Relaxed structures from a DFT study of the aqueous equilibrium [Ru(H2O)6]³⁺ + CH3S⁻ ⇌ [Ru(CH3S)(H2O)5]²⁺ + H2O; ligand, in any protonation state: methanethiolate

They can include metastable forms and fragments. Learned potentials proposed many of the starting structures.

A dissolved species (1 C, 13 H, 5 O, 1 Ru and 1 S atoms, charge +2, doublet), relaxed in B3LYP-D4 in a continuum of water:
21
pbc="F F F"
Ru 0.079 0.369 0.214
C -0.894 -1.542 -2.277
S -0.521 0.201 -1.922
H -1.029 -1.64 -3.364
H -0.065 -2.185 -1.951
H -1.819 -1.848 -1.767
O 1.279 2.039 -0.285
O -1.081 -1.28 0.832
O 1.668 -0.977 0.064
O -1.431 1.734 0.707
O 0.681 0.593 2.32
H 2.353 -0.765 -0.593
H -2.337 1.492 0.447
H -2.029 -1.233 0.617
H 2.066 1.836 -0.818
H 1.068 1.451 2.564
H 1.614 2.508 0.5
H -1.292 2.642 0.383
H 1.417 -1.905 -0.094
H 1.314 -0.078 2.628
H -1.042 -1.41 1.795

A dissolved species (1 C, 13 H, 5 O, 1 Ru and 1 S atoms, charge +2, doublet), relaxed in B3LYP-D4 in a continuum of water:
21
pbc="F F F"
Ru -0.134 -0.415 0.035
C 1.232 2.4 1.037
S 0.929 0.711 1.633
H 0.279 2.915 0.849
H 1.825 2.376 0.112
H 1.789 2.937 1.818
O -1.572 -1.2 1.35
O 1.016 -2.135 0.467
O 1.171 0.268 -1.464
O -1.413 1.152 -0.513
O -1.113 -1.613 -1.524
H -1.245 -1.87 1.975
H -2.067 -0.555 1.884
H 1.97 -2.05 0.292
H 0.729 -2.917 -0.036
H 2.052 -0.146 -1.451
H 0.825 0.119 -2.362
H -0.987 1.899 -0.969
H -1.94 1.544 0.204
H -1.691 -2.319 -1.189
H -1.656 -1.103 -2.149

A dissolved species (1 C, 13 H, 5 O, 1 Ru and 1 S atoms, charge +2, doublet), relaxed in B3LYP-D4 in a continuum of water:
21
pbc="F F F"
Ru -0.359 -0.187 0.17
C 1.511 1.176 -2.164
S -0.121 0.405 -1.96
H 2.305 0.458 -1.916
H 1.608 1.482 -3.216
H 1.6 2.059 -1.516
O 0.396 1.597 0.969
O 1.603 -0.932 0.302
O -0.647 -0.861 2.24
O -2.339 0.517 0.275
O -1.188 -2.039 -0.419
H -0.044 2.417 0.689
H 1.348 1.744 0.832
H 1.761 -1.751 -0.199
H 1.87 -1.131 1.217
H -1.571 -0.845 2.543
H -0.144 -0.359 2.904
H -2.485 1.444 0.018
H -2.988 -0.005 -0.228
H -1.541 -2.549 0.332
H -0.573 -2.64 -0.874

A dissolved species (1 C, 13 H, 5 O, 1 Ru and 1 S atoms, charge +2, doublet), relaxed in B3LYP-D4 in a continuum of water:
21
pbc="F F F"
Ru -0.193 -0.103 0.401
C 1.121 -0.3 -2.605
S 0.295 -1.351 -1.375
H 1.212 -0.881 -3.535
H 2.124 -0.015 -2.255
H 0.528 0.605 -2.795
O 1.459 1.179 0.135
O -1.295 1.316 -0.669
O -1.93 -1.228 0.816
O 0.863 -1.312 1.748
O -0.695 1.08 2.189
H 1.777 -1.535 1.5
H -2.572 -1.303 0.089
H -1.396 0.694 2.74
H 1.523 1.845 0.842
H -0.778 1.881 -1.27
H -1.784 -2.136 1.133
H -0.981 1.99 2.001
H 2.33 0.745 0.112
H -2.045 0.982 -1.192
H 0.439 -2.154 1.992

A dissolved species (1 C, 13 H, 5 O, 1 Ru and 1 S atoms, charge +2, doublet), relaxed in B3LYP-D4 in a continuum of water:
21
pbc="F F F"
Ru -0.192 -0.233 -0.315
C 1.466 2.265 1.035
S 0.639 1.82 -0.52
H 0.781 2.126 1.884
H 2.365 1.651 1.183
H 1.756 3.324 0.968
O -1.766 0.304 -1.623
O -1.304 0.186 1.403
O 1.33 -0.879 0.993
O 0.802 -0.981 -2.001
O -1.034 -2.262 -0.172
H -2.296 -0.46 -1.912
H 2.239 -0.771 0.664
H -1.655 -2.509 -0.878
H -0.78 0.353 2.206
H 1.769 -0.87 -2.015
H -2.406 0.94 -1.26
H 0.481 -0.649 -2.858
H -1.498 -2.445 0.662
H -1.946 0.915 1.343
H 1.247 -1.824 1.215

A dissolved species (1 C, 13 H, 5 O, 1 Ru and 1 S atoms, charge +2, doublet), relaxed in B3LYP-D4 in a continuum of water:
21
pbc="F F F"
Ru -0.131 -0.413 0.036
C 1.242 2.399 1.035
S 0.939 0.71 1.632
H 0.29 2.915 0.848
H 1.835 2.375 0.11
H 1.8 2.936 1.816
O -1.57 -1.195 1.352
O 1.017 -2.135 0.463
O 1.173 0.268 -1.465
O -1.406 1.159 -0.509
O -1.117 -1.608 -1.522
H -1.244 -1.855 1.989
H -2.074 -0.547 1.874
H 1.954 -2.079 0.204
H 0.675 -2.934 0.026
H 2.054 -0.145 -1.454
H 0.827 0.12 -2.362
H -0.981 1.904 -0.968
H -1.928 1.554 0.211
H -1.678 -2.326 -1.184
H -1.677 -1.1 -2.133

A dissolved species with 12 outer waters (1 C, 37 H, 17 O, 1 Ru and 1 S atoms, charge +2, doublet), relaxed in B3LYP-D4 in a continuum of water:
57
pbc="F F F"
Ru -0.019 0.622 -0.515
C 1.289 3.579 0.158
S 1.211 1.895 0.837
H 0.286 4.024 0.111
H 1.729 3.565 -0.849
H 1.923 4.18 0.825
O -1.268 -0.119 0.978
O 1.329 -0.991 -0.186
O 1.074 1.284 -2.213
O -1.479 2.084 -0.881
O -1.148 -0.738 -1.868
H -1.191 -1.075 1.239
H -1.352 0.409 1.819
H 2.142 -0.873 -0.737
H 0.895 -1.851 -0.456
H 1.995 0.931 -2.163
H 0.689 0.888 -3.05
H -1.192 2.743 -1.572
H -1.734 2.592 -0.053
H -1.01 -1.676 -1.582
H -2.116 -0.523 -1.823
O -2.108 3.305 1.38
H -1.871 2.667 2.094
H -3.06 3.454 1.477
O 0.954 0.674 4.267
H 1.378 0.076 3.606
H 1.537 1.446 4.316
O -0.46 3.587 -2.836
H 0.367 3.075 -2.754
H -0.222 4.494 -2.59
O 2.061 -1.148 2.496
H 3.029 -1.184 2.525
H 1.827 -1.084 1.54
O 0.591 -3.183 3.569
H 1.041 -4.034 3.461
H 1.223 -2.506 3.222
O 3.381 -0.131 -1.766
H 4.148 0.262 -1.319
H 3.748 -0.655 -2.496
O -0.24 -3.021 -0.803
H -0.03 -3.918 -1.156
H -0.662 -3.128 0.082
O -0.085 0.054 -4.257
H -0.634 -0.372 -3.559
H -0.698 0.612 -4.761
O -1.271 -2.726 1.68
H -0.637 -2.962 2.411
H -2.146 -3.024 1.969
O -3.564 0.427 -1.736
H -3.009 1.16 -1.39
H -4.138 0.173 -0.997
O -1.428 1.331 3.201
H -0.552 1.142 3.638
H -2.109 1.043 3.827
O 0.343 -5.513 -1.786
H -0.049 -5.68 -2.658
H 1.293 -5.664 -1.915
